Relaxed structures from a DFT study of S on Si's site at the antiphase boundary on (110) in SiC (F-43m)

They can include metastable forms and reference structures, such as a clean host or a free molecule. Learned potentials proposed many of the starting structures, and made any amorphous part.

A guest at one site (C176SSi175), relaxed in r2SCAN:
352
Lattice="6.1609 -8.7129 0 6.1609 8.7129 0 0 0 34.0665" pbc="T T T"
Si 4.631 -6.292 0.672
C 6.07 -5.174 0.68
Si 1.54 -1.979 0.671
Si 4.621 -1.988 0.672
Si 7.697 -1.977 0.672
Si 10.77 -1.974 0.671
C 3.083 -0.901 0.679
C 6.16 -0.887 0.678
C 9.237 -0.883 0.678
S 1.96 2.083 0.67
Si 4.656 2.347 0.671
Si 7.703 2.385 0.672
C 3.121 3.462 0.678
C 6.163 3.468 0.678
C 9.219 3.475 0.679
C 6.157 7.833 0.678
Si 6.127 -8.499 2.21
Si 6.14 -4.156 2.193
Si 3.077 -4.143 2.218
Si 9.215 -4.134 2.239
C 7.689 -3.06 2.207
C 4.608 -3.046 2.221
Si 3.122 0.178 2.22
Si 6.172 0.2 2.228
Si 9.239 0.213 2.218
C 1.567 1.267 2.22
C 4.638 1.288 2.217
C 7.701 1.295 2.206
C 10.774 1.306 2.2
Si 6.159 4.559 2.22
C 4.611 5.641 2.197
C 7.691 5.655 2.207
Si 4.618 -6.323 3.734
Si 7.685 -6.296 3.743
Si 1.542 -1.97 3.736
Si 4.62 -1.974 3.745
Si 7.696 -1.973 3.739
Si 10.777 -1.971 3.732
Si 4.626 2.382 3.741
Si 7.701 2.386 3.737
C 6.153 -5.232 3.77
C 3.084 -0.889 3.785
C 6.161 -0.886 3.781
C 9.239 -0.884 3.771
C 3.078 3.472 3.769
C 6.158 3.473 3.775
C 9.237 3.475 3.773
C 6.164 7.837 3.762
C 1.537 1.295 5.232
C 10.777 1.297 5.249
C 4.62 5.654 5.247
Si 6.155 -8.496 5.32
Si 3.078 -4.143 5.325
Si 6.157 -4.141 5.324
Si 9.239 -4.139 5.327
C 4.619 -3.063 5.259
C 7.7 -3.062 5.253
Si 3.08 0.213 5.324
Si 6.159 0.213 5.327
Si 9.239 0.213 5.324
C 4.618 1.296 5.254
C 7.699 1.295 5.252
Si 6.16 4.571 5.325
C 7.698 5.654 5.251
Si 4.617 -6.336 6.775
Si 7.698 -6.336 6.768
Si 1.538 -1.979 6.775
Si 4.617 -1.979 6.778
Si 7.698 -1.979 6.777
Si 10.779 -1.978 6.774
Si 4.619 2.376 6.778
Si 7.699 2.377 6.776
C 6.159 -5.244 6.904
C 3.076 -0.883 6.907
C 6.158 -0.886 6.908
C 9.239 -0.886 6.906
C 3.079 3.47 6.903
C 6.158 3.471 6.906
C 9.238 3.471 6.906
C 6.159 7.828 6.901
C 6.158 -4.556 8.391
C 3.078 -0.198 8.393
C 6.158 -0.199 8.394
C 9.238 -0.198 8.392
C 3.077 4.158 8.39
C 6.158 4.158 8.393
C 9.238 4.158 8.393
C 6.158 8.515 8.389
Si 4.617 -3.461 8.523
Si 7.698 -3.461 8.522
Si 1.538 0.894 8.519
Si 4.618 0.895 8.524
Si 7.698 0.895 8.523
Si 10.778 0.896 8.522
Si 4.618 5.252 8.521
Si 7.698 5.252 8.522
Si 6.157 -5.655 9.972
C 4.618 -2.38 10.049
C 7.698 -2.381 10.048
Si 3.077 -1.298 9.974
Si 6.158 -1.299 9.974
Si 9.238 -1.298 9.973
C 1.537 1.976 10.043
C 4.618 1.977 10.048
C 7.698 1.976 10.048
C 10.778 1.976 10.047
Si 3.078 3.058 9.972
Si 6.158 3.058 9.973
Si 9.238 3.058 9.973
C 4.617 6.333 10.046
C 7.698 6.333 10.047
Si 6.158 7.415 9.972
C 6.158 -4.559 11.525
C 3.077 -0.202 11.525
C 6.158 -0.202 11.526
C 9.238 -0.202 11.525
C 3.077 4.154 11.525
C 6.158 4.155 11.526
C 9.238 4.154 11.526
C 6.158 8.511 11.524
Si 4.617 -3.472 11.562
Si 7.698 -3.472 11.561
Si 1.537 0.885 11.559
Si 4.618 0.885 11.562
Si 7.698 0.885 11.562
Si 10.778 0.885 11.561
Si 4.618 5.241 11.561
Si 7.698 5.242 11.561
Si 6.158 -5.651 13.078
C 4.617 -2.383 13.095
C 7.698 -2.383 13.095
Si 3.077 -1.295 13.078
Si 6.158 -1.295 13.079
Si 9.238 -1.295 13.078
C 1.537 1.974 13.093
C 4.618 1.974 13.095
C 7.698 1.974 13.095
C 10.778 1.974 13.095
Si 3.077 3.062 13.078
Si 6.158 3.062 13.078
Si 9.238 3.062 13.078
C 4.617 6.33 13.094
C 7.698 6.33 13.095
Si 6.158 7.418 13.078
C 6.158 -4.56 14.622
Si 4.617 -3.471 14.63
Si 7.698 -3.471 14.629
C 3.077 -0.204 14.623
C 6.158 -0.204 14.623
C 9.238 -0.204 14.623
Si 1.537 0.886 14.629
Si 4.618 0.886 14.63
Si 7.698 0.886 14.63
Si 10.778 0.886 14.629
C 3.077 4.153 14.622
C 6.158 4.153 14.623
C 9.238 4.153 14.623
Si 4.618 5.242 14.629
Si 7.698 5.242 14.629
C 6.158 8.509 14.622
Si 6.158 -5.65 16.167
C 4.618 -2.383 16.167
C 7.698 -2.383 16.167
Si 3.077 -1.294 16.167
Si 6.158 -1.294 16.167
Si 9.238 -1.294 16.167
C 1.537 1.974 16.167
C 4.618 1.974 16.167
C 7.698 1.974 16.167
C 10.778 1.974 16.167
Si 3.077 3.063 16.167
Si 6.158 3.063 16.167
Si 9.238 3.063 16.167
C 4.618 6.33 16.167
C 7.698 6.33 16.167
Si 6.158 7.419 16.167
C 6.158 -4.56 17.711
Si 4.618 -3.471 17.705
Si 7.698 -3.471 17.705
C 3.077 -0.204 17.711
C 6.158 -0.204 17.711
C 9.238 -0.204 17.711
Si 1.537 0.886 17.705
Si 4.618 0.886 17.705
Si 7.698 0.886 17.705
Si 10.778 0.886 17.705
C 3.077 4.153 17.711
C 6.158 4.153 17.711
C 9.238 4.153 17.711
Si 4.618 5.242 17.705
Si 7.698 5.242 17.705
C 6.158 8.509 17.711
C 4.618 -2.383 19.239
C 7.698 -2.383 19.239
C 1.537 1.974 19.24
C 4.618 1.974 19.239
C 7.698 1.974 19.239
C 10.778 1.974 19.239
C 4.618 6.33 19.239
C 7.698 6.33 19.239
Si 6.158 -5.651 19.256
Si 3.077 -1.295 19.256
Si 6.158 -1.295 19.256
Si 9.238 -1.295 19.256
Si 3.077 3.062 19.256
Si 6.158 3.062 19.256
Si 9.238 3.062 19.256
Si 6.158 7.418 19.256
C 6.158 -4.559 20.809
Si 4.618 -3.471 20.773
Si 7.698 -3.472 20.773
C 3.077 -0.202 20.809
C 6.158 -0.202 20.808
C 9.238 -0.202 20.809
Si 1.537 0.885 20.774
Si 4.618 0.885 20.773
Si 7.698 0.885 20.773
Si 10.778 0.885 20.773
C 3.077 4.154 20.809
C 6.158 4.154 20.809
C 9.238 4.154 20.809
Si 4.618 5.241 20.773
Si 7.698 5.242 20.773
C 6.158 8.511 20.809
C 4.618 -2.38 22.286
C 7.698 -2.38 22.287
C 1.537 1.976 22.288
C 4.618 1.976 22.286
C 7.698 1.976 22.286
C 10.779 1.976 22.287
C 4.618 6.333 22.287
C 7.698 6.333 22.287
Si 6.158 -5.655 22.362
Si 3.078 -1.298 22.361
Si 6.158 -1.298 22.361
Si 9.238 -1.298 22.361
Si 3.078 3.058 22.362
Si 6.158 3.058 22.361
Si 9.238 3.058 22.361
Si 6.158 7.415 22.362
Si 4.618 -3.461 23.811
Si 7.698 -3.461 23.812
Si 1.538 0.895 23.813
Si 4.618 0.895 23.811
Si 7.698 0.895 23.812
Si 10.779 0.895 23.812
Si 4.618 5.252 23.812
Si 7.698 5.252 23.812
C 6.158 -4.555 23.942
C 3.078 -0.198 23.942
C 6.158 -0.198 23.941
C 9.238 -0.199 23.942
C 3.078 4.158 23.943
C 6.158 4.158 23.942
C 9.238 4.158 23.942
C 6.158 8.515 23.943
C 6.158 -5.243 25.429
C 3.078 -0.885 25.429
C 6.158 -0.886 25.428
C 9.239 -0.886 25.429
C 3.078 3.47 25.43
C 6.158 3.471 25.429
C 9.238 3.471 25.428
C 6.158 7.827 25.43
Si 4.618 -6.336 25.559
Si 7.698 -6.336 25.562
Si 1.538 -1.979 25.559
Si 4.618 -1.979 25.558
Si 7.698 -1.98 25.559
Si 10.779 -1.979 25.56
Si 4.618 2.377 25.558
Si 7.698 2.377 25.559
Si 6.158 -8.498 27.012
Si 3.078 -4.142 27.009
Si 6.158 -4.143 27.01
Si 9.239 -4.142 27.01
Si 3.078 0.214 27.01
Si 6.159 0.214 27.008
Si 9.239 0.214 27.01
Si 6.159 4.571 27.01
C 4.618 -3.061 27.082
C 7.699 -3.061 27.083
C 1.538 1.296 27.09
C 4.619 1.296 27.083
C 7.699 1.296 27.083
C 10.779 1.296 27.084
C 4.619 5.653 27.086
C 7.699 5.653 27.084
Si 4.618 -6.326 28.599
Si 7.699 -6.324 28.603
C 6.159 -5.239 28.563
Si 1.538 -1.968 28.599
Si 4.618 -1.97 28.596
Si 7.699 -1.969 28.597
Si 10.779 -1.968 28.599
C 3.078 -0.881 28.561
C 6.159 -0.883 28.56
C 9.239 -0.882 28.562
Si 4.619 2.387 28.596
Si 7.699 2.387 28.597
C 3.079 3.474 28.564
C 6.159 3.474 28.562
C 9.238 3.474 28.561
C 6.159 7.832 28.566
Si 6.155 -8.5 30.119
Si 3.079 -4.146 30.115
Si 6.157 -4.145 30.116
Si 9.239 -4.143 30.112
C 4.619 -3.06 30.124
C 7.7 -3.06 30.129
Si 3.081 0.209 30.116
Si 6.16 0.209 30.113
Si 9.239 0.21 30.115
C 1.538 1.298 30.147
C 4.618 1.298 30.128
C 7.699 1.298 30.13
C 10.778 1.3 30.133
Si 6.161 4.567 30.115
C 4.621 5.656 30.134
C 7.698 5.656 30.131
C 3.085 -0.887 31.648
Si 4.618 -6.324 31.669
Si 7.686 -6.299 31.658
C 6.154 -5.231 31.662
Si 1.542 -1.971 31.667
Si 4.621 -1.975 31.658
Si 7.696 -1.974 31.664
Si 10.778 -1.972 31.67
C 6.162 -0.885 31.651
C 9.24 -0.882 31.66
Si 4.626 2.38 31.661
Si 7.701 2.385 31.665
C 3.078 3.472 31.662
C 6.159 3.475 31.657
C 9.238 3.477 31.658
C 6.165 7.839 31.668
Si 6.127 -8.5 33.213
Si 6.141 -4.158 33.231
Si 3.078 -4.144 33.206
Si 9.215 -4.136 33.184
C 7.689 -3.061 33.2
C 4.61 -3.047 33.186
Si 3.123 0.178 33.204
Si 6.173 0.199 33.196
Si 9.24 0.212 33.205
C 1.567 1.264 33.185
C 4.638 1.288 33.19
C 7.702 1.295 33.201
C 10.774 1.306 33.207
Si 6.159 4.558 33.203
C 4.611 5.641 33.21
C 7.692 5.654 33.2

A guest at one site (C176SSi175), relaxed in r2SCAN:
352
Lattice="6.1609 -8.7129 0 6.1609 8.7129 0 0 0 34.0665" pbc="T T T"
S 7.701 -6.027 0.254
Si 4.612 -6.358 0.688
C 6.144 -5.206 0.651
Si 1.54 -1.972 0.68
Si 4.623 -1.974 0.676
Si 7.701 -1.967 0.672
Si 10.78 -1.974 0.676
C 3.082 -0.887 0.69
C 6.161 -0.883 0.681
C 9.242 -0.883 0.681
Si 4.629 2.355 0.688
Si 7.701 2.381 0.675
C 3.097 3.506 0.65
C 6.149 3.475 0.678
C 9.253 3.474 0.678
C 6.159 7.826 0.69
Si 6.189 -8.504 2.244
Si 3.083 -4.155 2.23
C 4.63 -3.078 2.201
C 7.701 -3.07 2.206
Si 3.052 0.209 2.244
Si 6.158 0.201 2.231
Si 9.245 0.201 2.231
C 4.615 1.284 2.214
C 7.701 1.291 2.208
C 10.787 1.284 2.214
Si 6.159 4.558 2.23
C 4.611 5.635 2.201
C 7.701 5.644 2.209
Si 6.171 -4.158 2.26
Si 9.231 -4.158 2.26
C 1.54 1.228 2.291
Si 7.701 -6.372 3.734
Si 4.625 -6.338 3.745
Si 4.625 -1.987 3.75
Si 10.777 -1.987 3.75
Si 4.616 2.375 3.745
Si 7.701 2.378 3.745
C 6.168 -5.258 3.785
Si 1.54 -1.981 3.75
Si 7.701 -1.979 3.75
C 3.094 -0.914 3.789
C 6.163 -0.896 3.779
C 9.239 -0.896 3.779
C 3.073 3.455 3.785
C 6.159 3.463 3.779
C 9.243 3.463 3.779
C 6.147 7.799 3.788
Si 6.164 -8.517 5.335
Si 3.082 -4.156 5.334
Si 6.166 -4.162 5.339
Si 9.236 -4.163 5.338
C 4.628 -3.082 5.261
C 7.701 -3.075 5.259
Si 3.077 0.196 5.335
Si 6.16 0.203 5.332
Si 9.242 0.203 5.332
C 1.54 1.281 5.283
C 4.619 1.282 5.257
C 7.701 1.284 5.256
C 10.783 1.282 5.257
Si 6.159 4.557 5.334
C 4.613 5.631 5.261
C 7.701 5.636 5.261
Si 4.623 -6.35 6.783
Si 7.701 -6.354 6.795
Si 1.54 -1.993 6.784
Si 4.622 -1.994 6.783
Si 7.701 -1.992 6.783
Si 10.78 -1.994 6.782
Si 4.619 2.363 6.783
Si 7.701 2.365 6.782
C 6.163 -5.258 6.918
C 3.082 -0.902 6.916
C 6.161 -0.898 6.912
C 9.241 -0.898 6.912
C 3.078 3.455 6.918
C 6.16 3.457 6.913
C 9.242 3.456 6.913
C 6.159 7.811 6.916
C 6.162 -4.567 8.402
C 3.081 -0.212 8.401
C 6.161 -0.21 8.398
C 9.241 -0.21 8.398
C 3.08 4.146 8.402
C 6.16 4.146 8.399
C 9.242 4.146 8.399
C 6.16 8.501 8.401
Si 4.622 -3.473 8.53
Si 7.701 -3.473 8.53
Si 1.54 0.883 8.536
Si 4.62 0.883 8.529
Si 7.701 0.884 8.528
Si 10.783 0.883 8.529
Si 4.619 5.239 8.53
Si 7.701 5.24 8.529
Si 6.162 -5.666 9.981
Si 3.08 -1.309 9.98
Si 6.161 -1.308 9.978
Si 9.241 -1.308 9.978
Si 3.08 3.047 9.981
Si 6.16 3.048 9.978
Si 9.242 3.048 9.978
Si 6.161 7.404 9.98
C 4.621 -2.39 10.054
C 7.701 -2.39 10.053
C 1.54 1.966 10.06
C 4.62 1.966 10.053
C 7.701 1.967 10.052
C 10.782 1.966 10.053
C 4.62 6.323 10.054
C 7.701 6.322 10.054
C 6.161 -4.567 11.532
C 3.08 -0.211 11.532
C 6.161 -0.21 11.53
C 9.241 -0.21 11.53
C 3.08 4.146 11.532
C 6.161 4.146 11.53
C 9.241 4.146 11.53
C 6.161 8.502 11.532
Si 4.621 -3.48 11.566
Si 7.701 -3.48 11.566
Si 1.54 0.876 11.57
Si 4.62 0.876 11.566
Si 7.701 0.877 11.565
Si 10.782 0.876 11.566
Si 4.62 5.233 11.566
Si 7.701 5.232 11.566
Si 6.161 -5.658 13.083
C 4.621 -2.39 13.099
C 7.701 -2.389 13.099
Si 3.08 -1.302 13.083
Si 6.161 -1.302 13.082
Si 9.241 -1.302 13.082
C 1.54 1.967 13.101
C 4.621 1.967 13.099
C 7.701 1.967 13.098
C 10.782 1.967 13.099
Si 3.08 3.055 13.083
Si 6.161 3.055 13.082
Si 9.241 3.055 13.082
C 4.621 6.323 13.099
C 7.701 6.323 13.099
Si 6.161 7.411 13.083
C 6.161 -4.565 14.626
Si 4.621 -3.476 14.632
Si 7.701 -3.476 14.632
C 3.08 -0.209 14.626
C 6.161 -0.209 14.625
C 9.241 -0.209 14.625
Si 1.54 0.88 14.634
Si 4.621 0.88 14.632
Si 7.701 0.881 14.632
Si 10.782 0.88 14.632
C 3.08 4.148 14.626
C 6.161 4.148 14.626
C 9.241 4.148 14.626
Si 4.621 5.237 14.632
Si 7.701 5.237 14.632
C 6.161 8.504 14.626
Si 6.161 -5.654 16.169
C 4.621 -2.386 16.169
C 7.701 -2.386 16.169
Si 3.08 -1.298 16.169
Si 6.161 -1.297 16.169
Si 9.241 -1.297 16.169
C 1.54 1.97 16.17
C 4.621 1.97 16.169
C 7.701 1.971 16.169
C 10.782 1.97 16.169
Si 3.08 3.059 16.169
Si 6.161 3.059 16.169
Si 9.241 3.059 16.169
C 4.621 6.327 16.169
C 7.701 6.327 16.169
Si 6.161 7.415 16.169
C 6.161 -4.562 17.712
Si 4.621 -3.472 17.705
Si 7.701 -3.472 17.705
C 3.08 -0.206 17.713
C 6.161 -0.205 17.712
C 9.241 -0.205 17.712
Si 1.54 0.884 17.706
Si 4.621 0.884 17.705
Si 7.701 0.884 17.705
Si 10.782 0.884 17.705
C 3.08 4.151 17.712
C 6.161 4.151 17.712
C 9.241 4.151 17.713
Si 4.621 5.24 17.705
Si 7.701 5.24 17.705
C 6.161 8.507 17.713
C 4.621 -2.383 19.239
C 7.701 -2.383 19.239
C 1.54 1.974 19.239
C 4.621 1.974 19.239
C 7.701 1.974 19.239
C 10.782 1.974 19.239
C 4.621 6.33 19.239
C 7.701 6.33 19.239
Si 6.161 -5.651 19.255
Si 3.08 -1.295 19.255
Si 6.161 -1.295 19.255
Si 9.241 -1.295 19.255
Si 3.08 3.061 19.255
Si 6.161 3.061 19.255
Si 9.241 3.061 19.255
Si 6.161 7.418 19.255
C 6.161 -4.557 20.807
Si 4.621 -3.47 20.771
Si 7.701 -3.47 20.771
C 3.08 -0.2 20.808
C 6.161 -0.2 20.807
C 9.241 -0.2 20.807
Si 1.54 0.886 20.771
Si 4.621 0.886 20.771
Si 7.701 0.887 20.771
Si 10.782 0.886 20.771
C 3.08 4.156 20.807
C 6.161 4.156 20.808
C 9.241 4.156 20.808
Si 4.621 5.243 20.771
Si 7.701 5.243 20.772
C 6.161 8.513 20.808
C 4.621 -2.377 22.284
C 7.701 -2.376 22.283
C 1.54 1.98 22.283
C 4.621 1.98 22.284
C 7.701 1.98 22.285
C 10.782 1.98 22.284
C 4.621 6.336 22.284
C 7.701 6.336 22.285
Si 6.161 -5.651 22.357
Si 3.08 -1.295 22.359
Si 6.161 -1.295 22.358
Si 9.241 -1.295 22.358
Si 3.08 3.061 22.357
Si 6.161 3.061 22.359
Si 9.241 3.061 22.359
Si 6.161 7.418 22.359
Si 4.621 -3.456 23.808
Si 7.701 -3.456 23.807
Si 1.54 0.9 23.807
Si 4.621 0.9 23.808
Si 7.701 0.9 23.808
Si 10.782 0.9 23.808
Si 4.621 5.257 23.808
Si 7.701 5.256 23.809
C 6.161 -4.549 23.937
C 3.08 -0.193 23.939
C 6.161 -0.193 23.938
C 9.241 -0.193 23.938
C 3.081 4.164 23.937
C 6.161 4.163 23.939
C 9.241 4.163 23.939
C 6.161 8.52 23.939
C 6.161 -5.235 25.423
C 3.08 -0.879 25.425
C 6.161 -0.879 25.425
C 9.242 -0.879 25.425
C 3.081 3.478 25.423
C 6.161 3.477 25.426
C 9.241 3.477 25.426
C 6.161 7.834 25.426
Si 7.701 -6.328 25.55
Si 4.621 -6.329 25.554
Si 1.54 -1.973 25.556
Si 4.62 -1.972 25.554
Si 7.701 -1.972 25.553
Si 10.782 -1.972 25.554
Si 4.621 2.384 25.554
Si 7.701 2.383 25.555
Si 6.162 -8.49 27.004
Si 3.08 -4.134 27.005
Si 6.16 -4.132 27
Si 9.242 -4.132 27
Si 3.08 0.223 27.004
Si 6.161 0.222 27.004
Si 9.242 0.222 27.004
Si 6.161 4.579 27.005
C 4.62 -3.051 27.079
C 7.701 -3.052 27.077
C 1.54 1.305 27.073
C 4.62 1.304 27.08
C 7.701 1.304 27.08
C 10.782 1.304 27.08
C 4.622 5.661 27.079
C 7.701 5.66 27.082
Si 4.621 -6.316 28.592
Si 7.701 -6.312 28.58
C 6.16 -5.227 28.55
Si 1.54 -1.96 28.595
Si 4.618 -1.957 28.591
Si 7.701 -1.959 28.588
Si 10.784 -1.957 28.591
C 3.079 -0.872 28.559
C 6.16 -0.873 28.556
C 9.242 -0.873 28.556
Si 4.62 2.397 28.592
Si 7.701 2.396 28.593
C 3.082 3.486 28.55
C 6.161 3.483 28.559
C 9.241 3.483 28.559
C 6.163 7.841 28.559
Si 6.164 -8.487 30.108
Si 3.08 -4.138 30.112
Si 6.154 -4.13 30.097
Si 9.248 -4.13 30.096
C 4.615 -3.042 30.125
C 7.701 -3.046 30.123
Si 3.077 0.226 30.108
Si 6.16 0.22 30.107
Si 9.243 0.22 30.107
C 1.54 1.315 30.111
C 4.62 1.307 30.125
C 7.701 1.306 30.127
C 10.782 1.307 30.125
Si 6.162 4.575 30.112
C 4.626 5.671 30.125
C 7.701 5.665 30.132
Si 7.701 -6.284 31.625
C 6.15 -5.224 31.634
C 3.092 3.489 31.634
Si 4.618 -6.319 31.656
Si 1.54 -1.963 31.669
Si 4.614 -1.953 31.659
Si 7.701 -1.95 31.654
Si 10.788 -1.953 31.659
C 3.069 -0.858 31.66
C 6.157 -0.868 31.651
C 9.245 -0.868 31.652
Si 4.623 2.394 31.656
Si 7.701 2.391 31.663
C 6.162 3.48 31.656
C 9.241 3.48 31.656
C 6.172 7.855 31.66
Si 6.144 -8.517 33.228
Si 3.083 -4.143 33.199
Si 6.166 -4.116 33.156
Si 9.236 -4.116 33.156
C 4.616 -3.044 33.19
C 7.701 -3.033 33.19
Si 3.097 0.196 33.228
Si 6.163 0.208 33.203
Si 9.239 0.208 33.203
C 1.54 1.309 33.158
C 4.616 1.302 33.203
C 7.701 1.3 33.2
C 10.786 1.302 33.203
Si 6.159 4.57 33.199
C 4.625 5.669 33.19
C 7.701 5.655 33.204
